Relaxed structures: F-43m ZnSe(110) on Ia-3 Pr2O3(110)

4 cells of ZnSe(110) on 1 of Pr2O3(110), with [1-1-1] along [1-1-1]; the film is strained by −0.7% and −0.7% in the plane and +0.6% along its normal. The learned potential PET-MAD placed the film on the substrate, for up to three pairs of terminations. DFT then relaxed up to 6 Å on each side of the interface, with the rest of the substrate held and the rest of the film rigid, and the same atoms of each slab alone.

The interface (60 O, 40 Pr, 40 Se and 40 Zn atoms), relaxed in r2SCAN+rVV10:
180
Lattice="9.7133 0 0 -3.2378 9.1578 0 0 0 51.84" pbc="T T F"
O 0.867 4.52 6.743
Pr 4.693 0.283 6.787
O 4.085 2.521 6.805
O 7.062 6.357 6.934
Pr 1.647 2.365 7.021
Pr 4.906 6.928 7.004
O 2.628 7.421 7.006
Pr -1.375 4.418 7.189
O 2.555 0.045 7.349
O -0.674 2.063 7.269
Pr 1.79 5.714 8.537
O 4.281 5.608 8.737
O 5.583 8.238 8.719
O 5.569 0.909 8.8
Pr -1.758 7.761 8.84
Pr 4.701 3.24 8.933
O 7.061 3.578 9.035
O -0.553 5.709 9.023
O 2.217 3.319 9.062
Pr 7.961 1.298 9.156
O -0.776 9.086 10.638
O 2.2 6.82 10.7
Pr 4.681 6.99 10.727
O -0.521 2.432 10.87
Pr -1.594 4.591 10.938
Pr 4.858 0.016 10.951
O 7.032 6.737 10.99
O 7.283 0.047 11.239
Pr 1.812 2.179 11.154
O 4.275 2.362 11.153
Pr -1.425 7.876 12.715
O 7.006 3.417 12.787
O 4.284 5.888 12.803
O -0.531 5.571 12.885
Pr 8.288 1.419 12.953
O 2.192 3.646 13.021
Pr 1.813 5.998 12.953
O 0.886 0.876 13.119
O 0.886 8.291 13.102
Pr 4.663 3.571 13.191
O 4.124 9.149 14.62
Pr 7.9 4.716 14.698
O -2.462 7.107 14.718
O 4.013 1.982 14.838
Pr 1.619 2.289 14.935
Pr 4.857 6.868 14.935
O -0.775 2.597 15.034
O 2.462 6.63 15.153
Pr 1.813 9.021 15.173
O 5.59 4.588 15.251
Pr 8.288 1.008 16.68
O 2.352 3.703 16.753
O -0.886 5.446 16.768
O 1.046 0.933 16.851
Pr 4.663 3.16 16.918
Pr -1.813 7.739 16.918
O 0.531 8.165 16.986
O 5.945 1.162 17.084
O 5.43 7.848 17.068
Pr 1.425 5.861 17.156
O 5.7 4.51 18.585
O 8.667 2.242 18.684
Pr 1.425 2.427 18.663
O 2.707 7.003 18.803
Pr 4.857 0 18.901
Pr -1.619 4.579 18.901
O 3.769 2.155 18.999
Pr 5.051 6.731 19.139
O -2.192 6.916 19.118
O 0.775 4.648 19.216
O 1.063 1.317 20.746
Pr 5.043 3.301 20.699
O 0.516 8.013 20.735
O 5.937 0.987 20.854
Pr 8.281 1.408 20.863
Pr 1.812 6.002 20.881
O 5.432 8.235 20.921
O 7.382 3.723 21.019
O 4.117 5.479 21.023
Pr -1.835 8.159 21.107
O 0.885 4.553 22.58
Pr 4.619 0.134 22.67
O 3.966 2.462 22.666
O 7.229 6.603 22.819
Pr 1.606 2.274 22.915
Pr 4.793 6.874 22.895
O 2.419 7.214 22.946
O 8.968 1.875 23.095
Pr -1.48 4.446 23.095
O -0.941 9.109 23.227
O 4.068 5.23 24.197
O 6.825 3.239 24.304
Pr 1.809 5.562 24.56
Pr -1.857 7.728 24.804
O 5.484 0.811 24.884
Pr 7.776 1.245 24.939
Pr 4.623 3.179 24.883
O 2.165 3.276 25.049
O 5.551 8.169 24.956
O -0.612 5.794 25.088
Zn 5.001 0.262 26.696
Zn 5.056 7.326 26.693
Zn -1.242 5.075 26.803
Se 2.617 0.427 26.863
Zn 1.813 2.712 26.856
Se 6.042 5.142 26.87
Se 2.672 7.244 26.915
Se -0.561 2.779 27.005
Se 5.893 1.615 28.677
Se 2.76 3.905 28.793
Zn 5.224 3.989 28.838
Se -0.499 6.225 28.849
Se 5.919 8.491 28.766
Zn -1.355 8.507 28.913
Zn 8.323 1.607 28.956
Zn 1.927 6.193 28.953
Zn 5.158 0.534 30.781
Zn 1.929 2.795 30.815
Zn -1.323 5.082 30.832
Zn 5.169 7.375 30.809
Se 2.722 0.5 30.863
Se -0.516 2.786 30.872
Se 5.962 5.071 30.866
Se 2.737 7.39 30.881
Se 5.95 1.629 32.843
Zn 8.385 1.639 32.842
Se 2.712 3.918 32.843
Zn 5.147 3.928 32.842
Se -0.526 6.207 32.843
Zn 1.91 6.218 32.842
Zn -1.328 8.507 32.842
Se 5.95 8.497 32.843
Se 2.712 0.484 34.85
Zn 5.147 0.494 34.849
Se -0.526 2.773 34.85
Zn 1.91 2.784 34.849
Zn -1.328 5.073 34.849
Se 5.95 5.063 34.85
Se 2.712 7.352 34.85
Zn 5.147 7.362 34.849
Se 5.95 1.629 36.857
Zn 8.385 1.639 36.856
Se 2.712 3.918 36.857
Zn 5.147 3.928 36.856
Se -0.526 6.207 36.857
Zn 1.91 6.218 36.856
Zn -1.328 8.507 36.856
Se 5.95 8.497 36.857
Se 2.712 0.484 38.864
Zn 5.147 0.494 38.863
Se -0.526 2.773 38.864
Zn 1.91 2.784 38.863
Zn -1.328 5.073 38.863
Se 5.95 5.063 38.864
Se 2.712 7.352 38.864
Zn 5.147 7.362 38.863
Zn 8.38 1.627 40.842
Zn 5.142 3.916 40.842
Zn 1.904 6.205 40.842
Zn -1.333 8.495 40.842
Se 5.94 1.611 40.889
Se 2.703 3.901 40.889
Se -0.535 6.19 40.889
Se 5.94 8.48 40.889
Se 2.713 0.485 42.848
Se -0.524 2.775 42.848
Se 5.951 5.064 42.848
Se 2.713 7.354 42.848
Zn 5.155 0.504 42.956
Zn 1.917 2.793 42.956
Zn -1.321 5.083 42.956
Zn 5.155 7.372 42.956
Zn 8.145 1.3 44.402
Zn 4.907 3.589 44.402
Zn 1.669 5.879 44.402
Zn -1.569 8.168 44.402
Se 5.874 1.522 45.041
Se 2.636 3.811 45.041
Se -0.602 6.101 45.041
Se 5.874 8.39 45.041

The strained slab of F-43m ZnSe(110) alone (40 Se and 40 Zn atoms), relaxed in r2SCAN+rVV10:
80
Lattice="9.7133 0 0 -3.2378 9.1578 0 0 0 32" pbc="T T F"
Se 2.686 0.44 6.811
Se -0.551 2.729 6.813
Se 5.925 5.019 6.814
Se 2.688 7.308 6.813
Zn 1.72 2.508 7.449
Zn 4.958 7.087 7.45
Zn 4.958 0.218 7.452
Zn -1.517 4.796 7.45
Zn 8.445 1.713 8.899
Zn 5.207 4.002 8.9
Zn 1.969 6.292 8.899
Zn -1.268 8.582 8.899
Se 6.002 1.693 9.006
Se 2.765 3.984 9.005
Se -0.473 6.273 9.006
Se 6.003 8.563 9.005
Se 2.754 0.532 10.966
Zn 5.195 0.547 11.012
Se -0.482 2.822 10.966
Zn 1.957 2.837 11.012
Zn -1.281 5.127 11.012
Se 5.993 5.111 10.966
Se 2.755 7.4 10.966
Zn 5.195 7.416 11.012
Se 6.008 1.693 12.991
Zn 8.443 1.704 12.991
Se 2.77 3.983 12.991
Zn 5.205 3.993 12.991
Se -0.468 6.272 12.991
Zn 1.967 6.282 12.991
Zn -1.27 8.572 12.991
Se 6.008 8.562 12.991
Se 2.77 0.549 14.998
Zn 5.205 0.559 14.998
Se -0.468 2.838 14.998
Zn 1.967 2.848 14.998
Zn -1.27 5.138 14.998
Se 6.008 5.128 14.998
Se 2.77 7.417 14.998
Zn 5.205 7.427 14.998
Se 6.008 1.693 17.005
Zn 8.443 1.704 17.005
Se 2.77 3.983 17.005
Zn 5.205 3.993 17.005
Se -0.468 6.272 17.005
Zn 1.967 6.282 17.005
Zn -1.27 8.572 17.005
Se 6.008 8.562 17.005
Se 2.77 0.549 19.012
Zn 5.205 0.559 19.012
Se -0.468 2.838 19.012
Zn 1.967 2.848 19.012
Zn -1.27 5.138 19.012
Se 6.008 5.128 19.012
Se 2.77 7.417 19.012
Zn 5.205 7.427 19.012
Se 5.998 1.676 21.037
Zn 8.437 1.691 20.99
Se 2.76 3.966 21.037
Zn 5.2 3.981 20.99
Se -0.478 6.255 21.037
Zn 1.962 6.27 20.99
Se 5.998 8.544 21.037
Zn -1.276 8.56 20.99
Se 2.771 0.55 22.997
Se -0.467 2.84 22.997
Se 6.009 5.129 22.997
Se 2.771 7.418 22.997
Zn 5.212 0.569 23.105
Zn 1.974 2.858 23.105
Zn -1.263 5.147 23.105
Zn 5.212 7.437 23.105
Zn 8.202 1.365 24.55
Zn 4.964 3.654 24.55
Zn 1.727 5.944 24.55
Zn -1.511 8.233 24.55
Se 5.931 1.586 25.189
Se 2.693 3.876 25.189
Se -0.544 6.165 25.189
Se 5.931 8.455 25.189

The interface (60 O, 40 Pr, 40 Se and 40 Zn atoms), relaxed in r2SCAN+rVV10:
180
Lattice="9.7133 0 0 -3.2378 9.1578 0 0 0 51.84" pbc="T T F"
Pr 1.831 5.555 6.691
O 5.508 0.887 6.768
O 5.801 8.458 6.792
Pr 4.645 3.156 6.926
O 4.161 5.484 6.866
Pr -1.797 7.779 6.916
O -0.451 5.91 6.987
Pr 7.79 1.261 7.111
O 2.131 3.393 7.092
O 6.869 3.48 7.198
Pr 4.704 6.978 8.519
O -0.818 9.1 8.463
O 2.193 6.778 8.61
O -0.578 2.375 8.759
Pr -1.568 4.563 8.754
O 7.086 6.776 8.841
Pr 1.596 9.155 8.821
O 7.221 0.102 9.095
Pr 1.749 2.193 9.076
O 4.24 2.357 9.07
O 7.031 3.436 10.688
O 4.31 5.918 10.68
Pr -1.449 7.882 10.651
Pr 8.248 1.405 10.849
O -0.545 5.603 10.791
O 2.204 3.648 10.94
Pr 1.805 5.985 10.861
O 0.867 0.888 11.008
O 0.865 8.288 10.998
Pr 4.689 3.571 11.07
Pr 7.9 4.716 12.63
O -2.462 7.107 12.65
O 4.124 9.149 12.552
O 4.013 1.982 12.769
Pr 1.619 2.289 12.867
Pr 4.857 6.868 12.867
O -0.775 2.597 12.965
O 2.462 6.63 13.085
Pr 1.813 9.021 13.105
O 5.59 4.588 13.183
Pr 8.288 1.008 14.612
O 2.352 3.703 14.684
O -0.886 5.446 14.7
O 1.046 0.933 14.782
Pr 4.663 3.16 14.85
Pr -1.813 7.739 14.85
O 0.531 8.165 14.918
O 5.945 1.162 15.016
O 5.43 7.848 15
Pr 1.425 5.861 15.088
O 5.7 4.51 16.517
O 8.667 2.242 16.615
Pr 1.425 2.427 16.595
O 2.707 7.003 16.735
Pr 4.857 0 16.833
Pr -1.619 4.579 16.833
O 3.769 2.155 16.931
O 0.775 4.648 17.148
Pr 5.051 6.731 17.07
O -2.192 6.916 17.05
Pr 5.051 3.297 18.578
O 0.531 7.996 18.65
O 5.945 0.993 18.748
O 1.046 1.309 18.666
Pr 8.288 1.419 18.815
Pr 1.813 5.998 18.815
O 5.43 8.225 18.883
O 7.361 3.712 18.965
O 4.124 5.455 18.981
Pr -1.813 8.15 19.053
O 0.855 4.539 20.459
Pr 4.662 0.136 20.57
O 4.017 2.528 20.605
O 7.249 6.562 20.725
Pr 1.611 2.254 20.833
Pr 4.859 6.877 20.791
O 2.474 7.178 20.856
O 8.904 2.025 21.044
Pr -1.426 4.435 21.025
O -0.902 9.129 21.092
Pr 1.84 5.579 22.502
O 5.606 0.902 22.662
O 4.329 5.497 22.683
O 5.567 8.26 22.708
Pr 4.665 3.158 22.82
Pr -1.821 7.757 22.829
O 2.268 3.267 22.938
O 7.023 3.642 22.947
O -0.531 5.765 22.951
Pr 7.948 1.303 23.116
O 2.494 0.186 24.104
O 2.287 7.023 24.178
O -0.324 2.649 24.357
Pr 4.595 7.01 24.498
Pr -1.534 4.58 24.659
Pr 1.575 9.102 24.672
Pr 1.848 2.135 24.934
O 6.948 6.613 25.03
O 7.181 0.048 25.119
O 4.238 2.32 25.068
Zn -2.23 7.324 26.738
Zn 7.685 0.647 26.863
Zn 4.599 2.912 26.856
Se 3.596 5.134 26.852
Se 0.233 7.326 26.896
Se 0.358 0.464 27.01
Se 6.966 2.948 26.979
Zn 1.362 5.383 27.532
Se 3.61 1.669 28.812
Se 3.527 8.526 28.829
Zn 4.371 6.23 28.926
Se 6.79 6.245 28.889
Zn 1.075 8.49 28.903
Zn 1.179 1.526 28.981
Se 0.332 3.854 29.011
Zn 7.579 3.968 29.039
Zn 7.564 0.441 30.874
Zn 4.348 2.75 30.893
Se 3.571 5.069 30.924
Zn -2.13 7.341 30.91
Se 0.312 7.365 30.93
Se 0.298 0.473 30.971
Se 6.783 2.752 30.968
Zn 1.145 5.076 30.974
Zn 1.121 1.624 32.934
Se 3.557 1.634 32.934
Se 0.319 3.924 32.934
Zn 7.596 3.913 32.934
Zn 4.359 6.203 32.934
Se 6.794 6.213 32.934
Zn 1.121 8.492 32.934
Se 3.557 8.502 32.934
Se 0.319 0.489 34.941
Zn 7.596 0.479 34.941
Zn 4.359 2.769 34.941
Se 6.794 2.779 34.941
Zn 1.121 5.058 34.941
Se 3.557 5.068 34.941
Zn -2.117 7.348 34.941
Se 0.319 7.358 34.941
Zn 1.121 1.624 36.948
Se 3.557 1.634 36.949
Se 0.319 3.924 36.949
Zn 7.596 3.913 36.948
Zn 4.359 6.203 36.948
Se 6.794 6.213 36.949
Zn 1.121 8.492 36.948
Se 3.557 8.502 36.949
Se 0.319 0.489 38.956
Zn 7.596 0.479 38.955
Zn 4.359 2.769 38.955
Se 6.794 2.779 38.956
Zn 1.121 5.058 38.955
Se 3.557 5.068 38.956
Zn -2.117 7.348 38.955
Se 0.319 7.358 38.956
Zn 1.131 1.633 40.934
Zn 7.606 3.923 40.934
Zn 4.369 6.212 40.934
Zn 1.131 8.502 40.934
Se 3.57 1.649 40.98
Se 0.332 3.938 40.98
Se 6.807 6.228 40.98
Se 3.57 8.517 40.98
Se 0.318 0.488 42.94
Se 6.793 2.777 42.94
Se 3.556 5.067 42.94
Se 0.318 7.356 42.94
Zn 7.59 0.469 43.048
Zn 4.352 2.759 43.048
Zn 1.114 5.048 43.048
Zn -2.124 7.338 43.048
Zn 1.36 1.964 44.494
Zn 7.836 4.253 44.494
Zn 4.598 6.543 44.494
Zn 1.36 8.832 44.494
Se 3.632 1.742 45.133
Se 0.394 4.031 45.133
Se 6.87 6.321 45.133
Se 3.632 8.61 45.133
